Relaxed structures: amorphous SiO2/HfO2 with an oxide layer of 50% Al and 50% Sr

Each slab has the added oxide between SiO2 below and HfO2 above. Learned potentials melted, quenched and relaxed it. DFT then relaxed only its middle, for up to 12 steps.

A slab (Al4Hf24O106Si24Sr4), relaxed in r2SCAN:
162
Lattice="10.5 0 0 0 10.5 0 0 0 29" pbc="T T F"
O 4.413 2.258 5.338
O 3.94 5.146 5.388
O 2.058 3.404 5.527
O 4.41 7.723 5.642
O 5.436 10.142 5.729
O 2.868 0.084 5.798
O 1.858 6.798 5.797
O 9.622 7.086 5.846
Si 3.628 3.621 5.872
O 0.536 1.276 6.035
O 7.02 7.79 6.004
Si 4.308 0.776 6.086
Si 3.434 6.524 6.124
O 0.703 9.109 6.216
Si 5.616 8.594 6.293
O 10.113 3.799 6.367
Si 0.883 2.815 6.456
O 7.891 5.193 6.476
Si 0.564 7.515 6.474
Si 1.424 10.497 6.535
Si 8.194 6.815 6.597
Si 8.693 3.921 7.141
O 8.135 2.381 7.188
O 3.928 3.719 7.461
O 4.317 1.161 7.678
O 3.536 6.479 7.734
O 5.439 8.671 7.91
O 1.507 2.741 7.972
O 0.491 7.145 8.07
O 1.609 0.13 8.157
O 6.822 0.281 8.206
O 8.406 7.182 8.178
Si 4.563 2.6 8.415
Si 7.302 1.797 8.472
O 6.127 2.892 8.513
O 8.848 4.271 8.701
Si 1.221 1.483 8.959
Si 9.74 7.282 9.116
Si 6.03 9.64 9.06
Si 3.282 6.083 9.311
O 10.2 1.597 9.455
O 2.158 5.067 9.719
O 4.132 2.689 9.945
O 4.765 5.603 9.916
O 7.826 1.863 10.005
O 4.828 10.12 10.03
O 2.977 7.526 10.09
O 9.86 8.632 10.056
O 7.031 8.833 10.055
Si 8.71 4.809 10.169
O 9.662 6.117 10.264
O 2.036 1.36 10.358
O 7.232 5.07 10.639
Si 9.27 2.087 10.684
Si 3.275 2.054 11.125
O 9.478 3.698 11.066
Si 5.758 5.506 11.156
Si 2.546 7.694 11.637
Si 6.915 8.324 11.585
Si 4.554 10.025 11.622
Si 9.986 8.529 11.712
Sr 1.141 4.972 11.818
O 6.001 7.004 11.788
O 0.877 7.627 11.82
O 4.161 1.026 12.047
O 9.429 1.422 12.071
O 8.424 8.021 12.119
O 3.3 9.1 12.091
O 2.741 3.113 12.178
O 5.399 4.487 12.364
O 5.921 9.431 12.355
O 3.016 6.572 12.664
O 10.271 9.598 12.858
Al 9.659 0.603 13.539
Al 2.626 3.169 13.888
Si 5.477 4.489 14.008
O 1.047 3.838 14.116
Sr 4.47 7.734 14.227
O 8.201 0.588 14.487
O 6.016 5.903 14.516
O 6.449 3.313 14.593
O 3.961 4.157 14.553
O 0.353 1.06 14.721
Sr 8.348 5.447 15.01
O 2.881 2.076 15.275
O 3.174 9.441 15.439
Hf 7.45 1.897 15.634
O 9.562 7.411 15.628
Sr 0.715 9.265 15.558
O 9.051 3.177 15.744
Hf 0.493 2.746 15.795
O 5.885 0.519 16.118
Hf 3.929 0.492 16.31
Al 3.519 3.574 16.334
O 1.899 4.232 16.735
O 4.377 4.946 17.039
O 7.589 6.073 17.266
O 0.743 1.795 17.534
O 4.093 2.297 17.472
Hf 9.194 7.485 17.513
O 7.598 1.663 17.717
O 10.405 9.069 17.875
O 0.738 6.654 17.981
O 4.187 7.156 18.038
Hf 2.572 5.728 18.091
Hf 5.873 5.749 18.143
O 7.614 8.842 18.1
O 4.426 10.079 18.052
Hf 6.384 0.022 18.304
O 9.519 3.785 19.064
O 6.133 4.008 19.076
Hf 0.485 2.405 19.343
Hf 4.117 2.723 19.442
Hf 7.829 2.836 19.39
O 2.951 4.303 19.364
Hf 0.804 8.165 19.444
Hf 4.049 8.543 19.509
O 2.306 9.424 19.511
O 5.965 1.495 19.814
O 9.188 7.387 19.751
Al 7.406 8.12 19.794
O 9.375 1.385 19.942
O 2.446 1.716 19.924
O 6.156 6.776 19.869
O 2.448 6.89 19.915
O 5.997 9.318 19.91
O 0.671 2.756 21.557
O 4.172 2.754 21.555
O 7.673 2.754 21.555
O 0.671 8.007 21.565
O 4.171 8.005 21.56
O 7.676 8.004 21.563
O 0.674 0.229 21.754
O 4.174 0.228 21.752
O 7.677 0.227 21.755
O 0.673 5.481 21.757
O 4.172 5.48 21.756
O 7.675 5.479 21.755
Hf 2.424 1.344 22.04
Hf 5.926 1.342 22.039
Hf 9.425 1.344 22.042
Hf 2.423 6.595 22.048
Hf 5.925 6.593 22.046
Hf 9.424 6.595 22.049
Hf 0.673 4.007 23.143
Hf 4.173 4.005 23.141
Hf 7.674 4.005 23.141
Hf 0.674 9.26 23.147
Hf 4.174 9.258 23.144
Hf 7.676 9.257 23.146
O 2.426 2.713 23.511
O 5.923 2.713 23.509
O 9.421 2.711 23.514
O 2.429 7.964 23.52
O 5.921 7.965 23.515
O 9.422 7.962 23.523
O 2.422 5.153 23.571
O 5.923 5.153 23.569
O 9.424 5.152 23.571
O 2.423 10.406 23.567
O 5.925 10.405 23.567
O 9.426 10.404 23.57

A slab (Al4Hf24O106Si24Sr4), relaxed in r2SCAN:
162
Lattice="10.5 0 0 0 10.5 0 0 0 29" pbc="T T F"
O 0.461 9.756 5.295
O 0.655 1.933 5.4
O 9.621 7.134 5.49
O 3.019 0.403 5.728
O 9.746 4.379 5.794
Si 1.363 0.512 5.904
Si 9.87 8.713 5.988
O 8.379 9.39 5.978
Si 10.28 2.947 6.385
Si 9.252 5.818 6.438
O 5.738 10.232 6.407
O 7.651 5.815 6.843
O 3.642 8.702 6.846
Si 4.124 10.233 6.785
O 8.962 2.128 6.923
O 4.944 6.432 6.921
Si 7.14 9.61 7.035
O 2.16 6.698 7.384
O 0.056 8.493 7.441
O 1.25 0.537 7.521
Si 6.43 6.566 7.636
Si 3.674 7.267 7.556
O 0.745 3.134 7.701
O 6.796 8.162 7.699
O 10.139 5.967 7.794
Si 0.728 7.141 8.037
O 7.773 0.113 8.149
O 4.055 0.388 8.279
Si 8.644 1.46 8.375
Si 0.999 1.764 8.557
O 10.072 1.289 9.154
O 6.143 5.999 9.158
O 3.961 7.389 9.152
O 2.223 1.824 9.554
O 7.816 2.175 9.6
O 0.951 7.527 9.598
Si 3.207 0.512 9.659
O 2.37 9.675 9.94
Si 5.004 6.615 10.136
Si 1.483 8.57 10.725
O 4.145 0.857 10.875
O 4.25 5.419 10.857
Sr 8.313 8.45 10.972
Si 7.718 1.598 11.136
O 9.248 6.431 11.089
O 5.759 7.684 11.082
O 6.62 0.375 11.177
O 0.231 9.396 11.416
O 9.02 0.78 11.635
O 2.964 3.284 11.818
O 0.2 4.287 11.778
O 2.346 7.824 11.869
Si 5.202 0.421 11.982
Al 1.297 3.05 12.026
O 1.047 1.368 12.097
O 7.269 2.761 12.149
Si 3.811 4.588 12.167
Si 10.415 0.273 12.307
Si 9.863 5.612 12.291
O 4.764 9.518 12.648
Si 5.725 8.159 12.682
O 5.117 4.131 12.986
O 5.232 1.521 13.149
O 2.813 5.454 13.087
O 0.453 6.625 13.146
O 7.197 8.556 13.089
Si 2.03 6.868 13.193
Si 6.119 2.902 13.304
O 5.005 6.952 13.449
O 8.842 5.223 13.468
O 10.269 10.365 13.849
O 2.723 7.564 14.505
O 6.527 3.067 14.805
O 10.409 2.299 14.976
Si 4.33 7.173 14.957
Al 9.427 5.45 15.075
Sr 3.34 10.137 15.155
Si 10.306 0.728 15.304
O 0.557 4.847 15.458
O 5.01 8.499 15.508
Sr 7.465 8.763 15.596
Sr 3.821 3.497 15.851
O 4.52 5.891 15.872
O 8.737 6.743 16.01
O 1.21 0.348 16.055
O 8.915 0.333 16.055
O 4.816 1.216 16.098
O 8.654 4.136 16.201
Al 10.344 3.478 16.334
Al 7.12 3.351 16.386
O 6.097 4.35 17.407
O 7.083 2.12 17.683
O 10.376 2.251 17.709
O 3.294 10.033 17.749
O 3.158 4.729 17.841
O 6.799 9.996 17.757
O 3.137 2.104 17.892
O 10.418 4.775 17.906
O 6.761 7.085 17.885
O 3.216 7.251 17.907
Hf 5.001 0.7 17.959
Hf 8.713 6.133 17.962
O 10.428 7.31 17.971
Hf 4.924 5.981 18.054
O 10.291 10.165 18.141
Hf 8.524 0.617 18.162
Hf 1.569 0.667 18.159
Hf 1.554 5.991 18.324
O 8.349 4.484 19.251
Hf 3.227 3.387 19.431
Hf 6.664 3.377 19.366
Hf 10.238 3.378 19.439
Hf 3.332 8.632 19.392
Hf 6.739 8.551 19.376
Hf 10.298 8.656 19.474
O 5 4.558 19.629
O 5.053 9.713 19.559
O 5.083 1.962 19.695
O 1.632 9.735 19.658
O 8.439 9.69 19.653
O 1.436 1.966 19.84
O 8.589 1.954 19.819
O 1.519 4.522 19.771
O 5.011 7.194 19.815
O 8.576 7.187 19.786
O 1.559 7.214 19.918
O 3.276 3.085 21.516
O 6.778 3.086 21.516
O 10.279 3.083 21.518
O 3.279 8.335 21.514
O 6.782 8.336 21.513
O 10.281 8.336 21.512
O 3.278 0.558 21.709
O 6.78 0.56 21.71
O 10.278 0.557 21.712
O 3.279 5.808 21.711
O 6.777 5.808 21.711
O 10.276 5.808 21.712
Hf 1.528 1.672 22
Hf 5.029 1.672 21.998
Hf 8.53 1.673 22.001
Hf 1.528 6.922 21.996
Hf 5.028 6.923 21.997
Hf 8.526 6.922 21.998
Hf 3.278 4.335 23.1
Hf 6.776 4.336 23.1
Hf 10.277 4.336 23.102
Hf 3.278 9.586 23.098
Hf 6.779 9.586 23.098
Hf 10.278 9.583 23.099
O 1.529 0.231 23.526
O 5.028 0.232 23.523
O 8.528 0.232 23.527
O 1.528 3.04 23.473
O 5.027 3.039 23.471
O 8.529 3.041 23.473
O 1.528 5.481 23.523
O 5.028 5.482 23.525
O 8.524 5.481 23.526
O 1.528 8.29 23.467
O 5.03 8.292 23.468
O 8.528 8.291 23.469

A slab (Al4Hf24O106Si24Sr4), relaxed in r2SCAN:
162
Lattice="10.5 0 0 0 10.5 0 0 0 29" pbc="T T F"
O 3.448 8.718 5.253
O 0.634 7.739 5.407
O 6.03 9.548 5.382
O 8.596 8.468 5.741
O 4.009 0.845 5.849
O 7.993 0.663 6.014
Si 2.166 7.961 5.978
Si 4.506 9.771 5.964
O 9.42 3.087 6.132
O 9.349 5.873 6.224
O 2.666 6.396 6.205
Si 7.485 9.611 6.155
O 3.148 3.468 6.316
Si 9.773 7.464 6.297
O 10.472 0.589 6.398
Si 9.185 1.55 6.692
Si 3.411 1.947 6.911
Si 9.834 4.478 6.938
Si 2.521 4.906 6.912
O 0.948 4.583 7.086
O 1.863 9.152 7.093
Si 1.078 0.036 7.454
O 2.069 1.305 7.569
O 4.611 9.432 7.561
O 7.209 9.273 7.718
O 10.144 7.732 7.874
O 4.399 2.02 8.209
O 8.902 1.745 8.292
O 3.348 5.159 8.27
O 9.188 4.302 8.426
Si 5.838 8.989 8.516
O 0.243 10.16 8.794
O 5.655 7.423 8.904
Si 10.075 8.71 9.172
Si 9.226 2.946 9.348
Si 4.841 1.192 9.566
O 5.712 10.275 9.563
Si 3.297 5.271 9.905
O 8.62 8.684 9.891
O 6.441 5.026 10.041
O 10.427 2.441 10.241
O 1.933 6.131 10.205
Si 5.863 6.544 10.27
O 5.697 2.285 10.371
O 0.492 8.208 10.367
O 3.533 0.731 10.467
O 8.049 3.065 10.486
O 3.421 3.863 10.561
O 4.346 6.273 10.697
Si 6.538 3.59 10.799
Si 1.743 7.498 11.02
O 2.909 8.614 11.006
O 6.737 7.454 11.274
Si 8.186 8.234 11.436
Sr 1.777 2.724 11.528
Si 3.223 10.086 11.594
O 9.147 6.992 11.938
Sr 8.99 1.216 12.027
O 1.945 0.243 12.381
O 6.371 3.742 12.397
O 0.037 4.692 12.411
O 8.244 9.512 12.36
O 1.273 7.088 12.555
O 4.444 9.866 12.636
Si 10.333 6.278 12.718
O 0.457 2.079 13.678
O 8.314 2.864 13.974
Si 6.84 3.621 13.956
Si 4.383 9.388 14.202
Hf 10.228 3.896 14.286
O 10.041 6.148 14.316
Hf 1.591 0.521 14.361
O 6.977 5.14 14.529
O 4.893 7.859 14.466
O 2.796 9.373 14.635
O 5.816 2.685 14.794
O 5.189 0.004 15.028
O 1.55 4.236 15.133
Sr 2.366 6.778 15.312
O 10.491 0.014 15.402
O 2.865 1.752 15.372
Hf 5.999 6.578 15.504
Al 4.688 1.601 15.581
O 4.559 5.362 16.024
O 7.747 7.718 16.01
Sr 7.876 1.012 16.06
O 9.476 4.397 16.062
O 0.245 7.991 16.072
Al 1.993 3.077 16.337
Hf 9.407 6.458 16.274
Si 0.122 9.478 16.676
O 5.207 1.537 17.238
O 3.221 3.32 17.534
O 5.705 7.31 17.492
O 9.232 9.712 17.498
O 0.74 2.861 17.613
Al 7.173 8.405 17.569
O 1.408 9.802 17.564
O 8.079 5.699 17.691
O 8.175 2.637 17.765
O 0.244 5.95 17.782
O 3.094 6.677 17.817
O 6.627 10.04 17.753
Hf 4.184 4.946 17.988
Hf 9.502 4.139 18.176
Si 5.284 0.318 18.313
O 4.125 9.679 18.378
Al 4.234 7.909 18.692
O 7.951 7.987 19.104
Hf 1.903 2.973 19.349
O 5.673 4.503 19.278
Hf 7.064 6.111 19.445
Hf 1.5 6.459 19.355
O 2.806 1.25 19.538
Hf 7.136 2.52 19.464
O 2.836 4.779 19.548
Hf 2.027 9.957 19.465
Hf 9.078 9.741 19.574
O 5.549 1.101 19.721
O 0.229 0.453 19.846
O 0.313 4.301 19.842
O 8.167 4.317 19.809
O 2.759 8.039 19.757
O 8.181 0.924 19.865
O 5.419 7.435 19.904
O 0.142 8.037 19.881
O 1.494 2.644 21.519
O 6.744 2.634 21.52
O 1.496 6.133 21.514
O 6.745 6.136 21.517
O 1.496 9.636 21.518
O 6.746 9.63 21.519
O 4.218 2.634 21.712
O 9.467 2.639 21.71
O 4.22 6.134 21.71
O 9.47 6.136 21.707
O 4.22 9.633 21.71
O 9.472 9.639 21.712
Hf 0.084 0.889 22.003
Hf 5.335 0.883 22.003
Hf 0.087 4.388 22
Hf 5.335 4.385 22.002
Hf 0.087 7.885 21.998
Hf 5.338 7.883 22.003
Hf 2.75 2.635 23.101
Hf 8.001 2.636 23.103
Hf 2.751 6.133 23.098
Hf 8.004 6.134 23.1
Hf 2.751 9.632 23.1
Hf 8.002 9.634 23.101
O 1.458 0.891 23.472
O 3.898 0.882 23.525
O 6.707 0.885 23.473
O 9.148 0.887 23.528
O 1.459 4.391 23.476
O 3.9 4.384 23.526
O 6.71 4.388 23.473
O 9.151 4.386 23.526
O 1.46 7.885 23.47
O 3.9 7.883 23.526
O 6.71 7.886 23.476
O 9.152 7.884 23.522

A slab (Al4Hf24O106Si24Sr4), relaxed in r2SCAN:
162
Lattice="10.5 0 0 0 10.5 0 0 0 29" pbc="T T F"
O 0.962 0.732 5.411
O 6.463 9.793 5.358
O 8.982 10.395 5.418
O 3.79 0.089 5.639
O 8.366 7.775 5.596
O 9.45 2.54 5.659
O 7.145 3.904 5.738
Si 7.912 9.303 5.936
Si 9.97 1.032 6.019
O 9.337 5.275 5.968
O 4.889 5.607 6.042
O 4.597 8.189 6.086
Si 5.062 9.721 6.196
Si 2.286 0.317 6.275
O 4.737 3.018 6.282
Si 8.681 3.822 6.306
Si 5.747 4.28 6.473
Si 9.066 6.73 6.65
Si 4.341 6.861 6.947
O 0.046 7.358 6.98
O 1.889 9.407 6.987
O 2.49 1.681 7.149
O 2.732 6.909 7.292
Si 3.699 2.698 7.471
Si 1.471 7.931 7.544
O 9.979 0.842 7.635
O 7.829 9.237 7.57
O 5.452 10.163 7.735
O 8.748 3.639 7.926
O 8.011 6.479 7.91
O 3.157 4.156 8.012
O 6.177 4.528 8.024
O 5.326 6.929 8.256
Si 6.609 5.971 8.631
Si 6.807 9.943 8.625
O 4.516 2.015 8.69
O 0.675 4.201 8.65
O 7.736 0.685 9.144
Si 9.373 0.781 9.142
O 1.384 8.244 9.101
Si 9.759 3.716 9.221
Si 2.125 4.298 9.27
O 9.783 2.204 9.844
O 6.375 9.08 9.93
O 10.027 10.009 9.941
O 2.433 2.963 10.141
Si 3.764 2.001 10.152
O 1.864 5.6 10.226
O 6.865 5.783 10.188
Si 0.531 8.777 10.346
O 3.279 0.497 10.413
O 9.707 4.82 10.458
O 10.305 7.396 10.829
Si 0.392 5.877 10.967
O 4.622 2.619 11.373
Si 5.925 8.896 11.488
O 1.593 9.276 11.457
Si 6.417 5.844 11.748
Si 3.013 10.048 11.72
O 4.321 9.056 11.753
O 4.944 5.169 11.924
O 6.32 7.437 12.055
O 8.191 1.902 12.302
O 6.631 10.079 12.349
Si 4.363 3.773 12.527
O 0.705 5.682 12.533
O 7.404 4.987 12.705
O 2.815 4.034 12.886
Si 7.861 0.461 13.012
O 2.844 0.391 13.057
Sr 0.561 1.644 13.132
O 9.25 10.183 13.147
Hf 7.203 3.098 13.636
Si 1.632 4.858 13.667
O 5.191 3.203 13.79
O 0.587 3.808 14.236
O 8.488 7.903 14.206
O 7.133 1.038 14.38
Sr 9.241 5.638 14.364
Sr 4.784 0.275 14.566
O 2.127 6.008 14.688
Al 9.625 9.262 14.678
O 0.051 0.484 15.15
O 8.156 3.556 15.162
O 0.669 8.471 15.339
Al 7.467 7.974 15.639
Al 2.014 7.373 15.763
O 3.116 8.86 15.801
O 2.891 1.354 15.933
O 5.854 8.641 16.003
O 8.571 9.345 16.172
Hf 1.562 10.297 16.19
O 7.904 6.368 16.323
Sr 8.694 1.74 16.789
O 2.409 6.861 17.446
Hf 4.431 8.816 17.381
O 5.143 0.356 17.544
O 0.195 10.34 17.731
Hf 3.521 1.783 17.774
O 9.751 3.927 17.756
O 10.2 7.142 17.819
O 4.225 3.86 17.869
O 4.872 6.875 17.91
Hf 8.7 5.682 18.001
Hf 9.086 8.982 18.091
O 2.739 10.352 18.053
Al 3.5 5.565 18.276
O 7.848 10.428 18.53
O 6.844 2.312 18.624
O 7.73 7.589 18.654
O 1.841 2.139 18.765
O 7.016 5.163 19.066
O 1.938 5.13 19.151
Hf 6.188 0.446 19.294
Hf 0.441 3.575 19.319
Hf 5.663 3.671 19.349
Hf 1.016 6.982 19.325
Hf 1.144 0.012 19.516
Hf 6.071 7.008 19.51
O 5.274 8.967 19.506
O 1.938 8.678 19.637
O 4.581 1.877 19.775
O 9.919 5.469 19.825
O 10.081 1.837 19.858
O 4.545 5.466 19.855
O 10.01 9.023 19.871
O 2.857 0.152 21.417
O 8.11 0.158 21.403
O 2.857 3.641 21.424
O 8.11 3.654 21.403
O 2.86 7.14 21.416
O 8.112 7.151 21.4
O 0.134 0.154 21.613
O 5.38 0.154 21.601
O 0.135 3.652 21.616
O 5.382 3.652 21.606
O 5.383 7.15 21.597
O 0.138 7.154 21.608
Hf 4.262 1.902 21.903
Hf 9.519 1.904 21.895
Hf 4.265 5.4 21.902
Hf 9.521 5.404 21.891
Hf 4.267 8.9 21.894
Hf 9.522 8.903 21.892
Hf 1.602 0.15 23.004
Hf 6.851 0.154 22.986
Hf 1.6 3.649 23.008
Hf 6.854 3.654 22.988
Hf 1.602 7.149 23.002
Hf 6.853 7.153 22.983
O 0.45 1.901 23.432
O 2.893 1.894 23.381
O 5.702 1.903 23.422
O 8.141 1.907 23.36
O 0.45 5.404 23.428
O 2.893 5.398 23.376
O 5.702 5.407 23.422
O 8.142 5.407 23.355
O 0.451 8.901 23.429
O 2.894 8.895 23.365
O 5.702 8.903 23.416
O 8.141 8.904 23.353

A slab (Al4Hf24O106Si24Sr4), relaxed in r2SCAN:
162
Lattice="10.5 0 0 0 10.5 0 0 0 29" pbc="T T F"
O 3.967 4.629 5.34
O 3.258 1.998 5.576
O 1.226 3.705 5.632
O 4.621 7.228 5.673
Si 2.859 3.557 5.935
O 6.643 5.344 6.003
Si 5.016 5.669 6.087
O 6.356 9.007 6.338
O 9.648 1.973 6.404
O 9.304 4.615 6.383
O 8.404 7.239 6.441
O 3.869 9.921 6.392
Si 10.417 3.417 6.614
Si 4.815 8.59 6.607
O 8.76 9.915 6.565
Si 3.644 0.997 6.822
Si 8.084 5.656 6.768
Si 7.81 8.662 6.97
Si 8.967 0.831 7.353
O 5.014 1.647 7.411
O 2.965 3.715 7.547
O 4.716 5.544 7.665
O 7.546 1.38 7.911
O 2.458 1.23 7.965
O 0.539 3.223 8.133
O 4.599 8.04 8.137
O 2.336 6.853 8.321
O 8.011 5.58 8.397
Si 2.073 2.758 8.499
O 9.85 0.458 8.647
Si 6.07 1.26 8.558
Si 3.93 6.607 8.563
O 7.625 8.585 8.603
O 5.637 10.237 8.927
O 10.43 6.488 9.121
O 0.984 8.976 9.212
Si 1.221 7.388 9.354
Si 9.052 5.771 9.642
Si 6.796 9.421 9.737
Si 0.257 10.287 9.806
O 5.88 2.096 9.931
O 2.475 3.161 9.989
O 4.274 6.194 10.047
O 9.293 4.285 10.25
O 1.547 0.617 10.368
O 7.476 0.177 10.564
O 8.464 6.753 10.801
O 1.743 7.187 10.867
O 6.339 8.345 10.87
Si 6.67 1.489 11.24
O 9.959 10.056 11.241
Si 4.641 5.756 11.539
Si 2.881 3.228 11.566
Si 9.032 3.48 11.636
O 7.567 2.755 11.727
O 4.191 4.228 11.748
Si 7.217 7.196 11.717
Si 2.28 0.426 11.802
O 9.956 2.14 11.775
O 3.339 1.629 11.935
O 6.212 5.921 11.872
O 2.865 9.377 12.004
Si 2.496 7.757 12.143
Si 10.085 0.679 12.447
O 3.93 7.013 12.372
O 5.971 0.982 12.569
O 1.753 3.657 12.553
O 9.087 4.522 12.821
O 1.147 0.586 12.976
O 7.514 7.912 13.124
Sr 5.242 9.303 13.218
O 1.617 7.34 13.422
O 9.213 0.512 13.81
Sr 7.167 2.067 14.496
Al 9.457 4.881 14.454
Si 1.891 6.142 14.533
O 3.24 5.25 14.571
Sr 1.615 2.756 14.707
O 0.621 5.238 14.747
O 8.414 6.035 15.149
O 5.575 7.403 15.068
O 3.432 10.004 15.065
Hf 7.545 7.698 15.216
O 9.324 3.35 15.292
O 6.492 10.131 15.314
Al 9.616 0.013 15.481
O 2.292 7.065 15.82
O 9.055 8.925 15.888
O 0.8 10.443 15.938
Hf 4.312 6.273 16.055
O 5.402 4.658 16.273
Hf 2.089 9.025 16.354
Hf 4.893 10.277 16.375
O 9.311 1.102 16.817
O 4.074 8.439 16.928
O 4.602 1.669 16.972
O 7.247 2.35 17.053
O 1.067 2.509 17.084
Hf 9.126 3.197 17.266
O 7.653 7.566 17.448
O 0.509 7.828 17.462
Al 9.304 8.34 17.655
Hf 5.852 3.553 17.824
O 7.795 4.589 18.025
O 2.404 10.204 18.025
Hf 0.448 0.685 18.137
O 0.018 4.847 18.081
O 3.994 6.346 18.122
O 3.658 3.519 18.505
O 5.075 10.107 18.549
O 9.62 9.79 18.626
Hf 1.417 3.515 18.738
Sr 7.481 0.456 18.77
Hf 3.962 1.35 18.903
Hf 4.098 8.264 18.913
Hf 7.34 6.25 19.028
Hf 0.692 6.532 19.008
O 9.882 2.305 19.083
O 5.733 4.928 19.384
O 9.261 7.158 19.431
O 5.719 2.136 19.509
Al 3.953 5.124 19.46
O 2.072 1.797 19.567
O 2.159 5.162 19.585
O 5.857 7.612 19.592
O 2.272 7.778 19.594
O 0.531 0.904 21.173
O 4.036 0.904 21.177
O 7.532 0.906 21.176
O 0.534 6.153 21.173
O 4.035 6.154 21.176
O 7.528 6.155 21.178
O 0.535 3.429 21.368
O 4.036 3.431 21.369
O 7.53 3.432 21.37
O 0.533 8.681 21.368
O 4.036 8.681 21.369
O 7.531 8.683 21.367
Hf 2.285 2.315 21.656
Hf 5.783 2.314 21.66
Hf 9.282 2.315 21.657
Hf 2.284 7.567 21.655
Hf 5.784 7.564 21.659
Hf 9.283 7.566 21.657
Hf 0.535 4.901 22.756
Hf 4.035 4.901 22.759
Hf 7.532 4.9 22.762
Hf 0.534 10.154 22.757
Hf 4.036 10.15 22.76
Hf 7.534 10.152 22.76
O 2.28 0.947 23.13
O 5.787 0.945 23.136
O 9.286 0.945 23.132
O 2.281 6.195 23.126
O 5.783 6.194 23.134
O 9.285 6.192 23.127
O 2.287 3.753 23.183
O 5.782 3.751 23.191
O 9.283 3.751 23.183
O 2.286 9.005 23.181
O 5.784 9.002 23.187
O 9.283 9.003 23.183

A slab (Al4Hf24O106Si24Sr4), relaxed in r2SCAN:
162
Lattice="10.5 0 0 0 10.5 0 0 0 29" pbc="T T F"
O 2.502 4.258 5.166
O 5.231 5.897 5.388
O 10.445 3.09 5.584
Si 3.899 4.96 5.815
O 7.493 2.953 6.01
O 7.966 6.501 6.045
O 4.702 3.563 6.143
Si 1.437 3.488 6.179
Si 9.06 3.06 6.525
Si 6.396 6.218 6.532
O 0.376 6.528 6.558
O 2.119 2.193 6.843
O 3.147 6.063 6.788
Si 6.14 3.351 6.892
Si 9.309 6.097 6.928
O 9.16 4.525 7.169
O 5.918 7.503 7.388
O 1.319 4.409 7.539
O 6.425 4.864 7.469
Si 1.668 5.991 7.478
O 9.197 1.808 7.558
O 5.834 2.175 7.962
O 5.696 10.062 8.126
O 3.481 0.656 8.208
Si 2.323 1.757 8.396
O 9.209 6.753 8.376
Si 6.169 8.598 8.547
Si 5.029 0.92 8.626
O 7.749 8.847 8.739
O 0.892 1.212 8.917
Si 9.854 1.72 9.04
O 1.892 6.64 8.958
O 2.87 2.79 9.539
Si 8.825 7.797 9.491
O 5.159 8.273 9.788
O 9.871 3.131 9.851
O 8.97 0.756 10.035
O 9.877 8.879 10.071
O 5.533 1.135 10.161
O 3.246 5.205 10.542
Si 2.174 6.386 10.499
O 7.51 3.039 10.82
O 8.622 6.86 10.832
Si 3.242 3.626 10.931
Si 9.006 9.931 10.971
Si 6.068 2.337 11.098
Si 4.276 8.525 11.132
O 4.869 3.406 11.157
O 0.738 6.074 11.155
O 2.911 7.664 11.154
Si 9.066 3.223 11.259
O 7.566 9.342 11.481
O 3.772 10.051 11.475
Si 9.753 6.219 11.845
O 9.256 4.646 12.002
O 2.349 3.47 12.226
O 5.327 7.953 12.253
O 9.798 2.249 12.387
O 9.823 10.106 12.35
O 6.361 1.73 12.572
O 1.587 0.79 12.661
Si 6.744 8.671 12.775
Si 3.062 0.106 12.853
Si 0.014 0.914 13.031
O 10.075 6.71 13.319
O 3.95 1.283 13.593
O 7.441 7.541 13.655
O 6.259 9.863 13.713
Si 5.381 2.065 13.786
Sr 0.754 4.39 13.771
O 2.974 9.364 13.822
Sr 5.533 5.927 13.935
O 5.142 3.585 14.108
O 10.109 0.718 14.57
Sr 9.677 8.633 14.745
O 5.968 1.457 15.247
O 3.517 7.244 15.341
Al 6.268 10.12 15.391
Al 3.157 8.981 15.483
O 0.885 2.82 15.652
Sr 3.155 2.535 15.786
Al 10.023 1.825 15.981
O 8.472 2.637 16.071
O 1.741 5.298 16.066
O 1.585 9.458 16.134
O 4.709 9.689 16.146
O 7.857 9.83 16.095
O 4.463 4.98 16.194
Si 3.184 5.985 16.25
Al 6.919 2.198 16.542
O 10.105 0.852 17.556
O 6.501 0.893 17.738
O 3.076 0.859 17.808
O 6.47 3.406 17.802
O 9.914 6.012 17.84
O 3.172 6.191 17.883
O 9.991 8.793 17.939
O 6.615 5.94 17.976
Hf 1.299 9.966 18.026
O 10.027 3.546 18.108
O 3.031 3.599 18.053
Hf 1.165 4.77 18.113
O 3.088 8.801 18.103
O 6.493 8.826 18.143
Hf 8.267 9.954 18.084
Hf 4.856 4.832 18.288
Hf 4.739 10.01 18.262
Hf 8.324 4.834 18.366
O 8.31 0.981 19.523
Hf 2.99 2.127 19.459
Hf 6.514 2.099 19.524
Hf 10.08 2.075 19.465
Hf 3.028 7.428 19.549
Hf 6.553 7.377 19.524
Hf 10.04 7.405 19.45
O 1.257 0.959 19.585
O 1.287 6.204 19.552
O 4.8 0.984 19.708
O 4.787 6.24 19.748
O 8.328 6.211 19.815
O 1.289 3.487 19.921
O 4.875 3.512 19.907
O 8.172 3.514 19.925
O 1.257 8.731 19.889
O 8.314 8.736 19.908
O 4.767 8.755 19.982
O 3.03 2.348 21.606
O 10.032 2.348 21.605
O 6.532 2.351 21.605
O 3.031 7.599 21.609
O 6.535 7.6 21.608
O 10.033 7.599 21.608
O 3.037 4.875 21.802
O 6.537 4.877 21.799
O 10.038 4.876 21.802
O 3.036 10.124 21.802
O 6.536 10.126 21.799
O 10.036 10.124 21.802
Hf 1.286 3.76 22.092
Hf 4.787 3.762 22.089
Hf 8.287 3.762 22.09
Hf 1.285 9.011 22.093
Hf 4.786 9.012 22.091
Hf 8.286 9.012 22.092
Hf 3.037 1.098 23.19
Hf 6.537 1.098 23.188
Hf 10.036 1.097 23.19
Hf 3.038 6.345 23.192
Hf 6.538 6.347 23.191
Hf 10.038 6.347 23.192
O 1.283 2.39 23.565
O 4.784 2.392 23.561
O 8.284 2.392 23.561
O 1.289 5.199 23.617
O 4.789 5.2 23.616
O 8.287 5.2 23.615
O 1.283 7.64 23.567
O 4.784 7.641 23.563
O 8.286 7.641 23.565
O 1.287 10.449 23.616
O 8.286 10.45 23.615
O 4.788 10.45 23.615
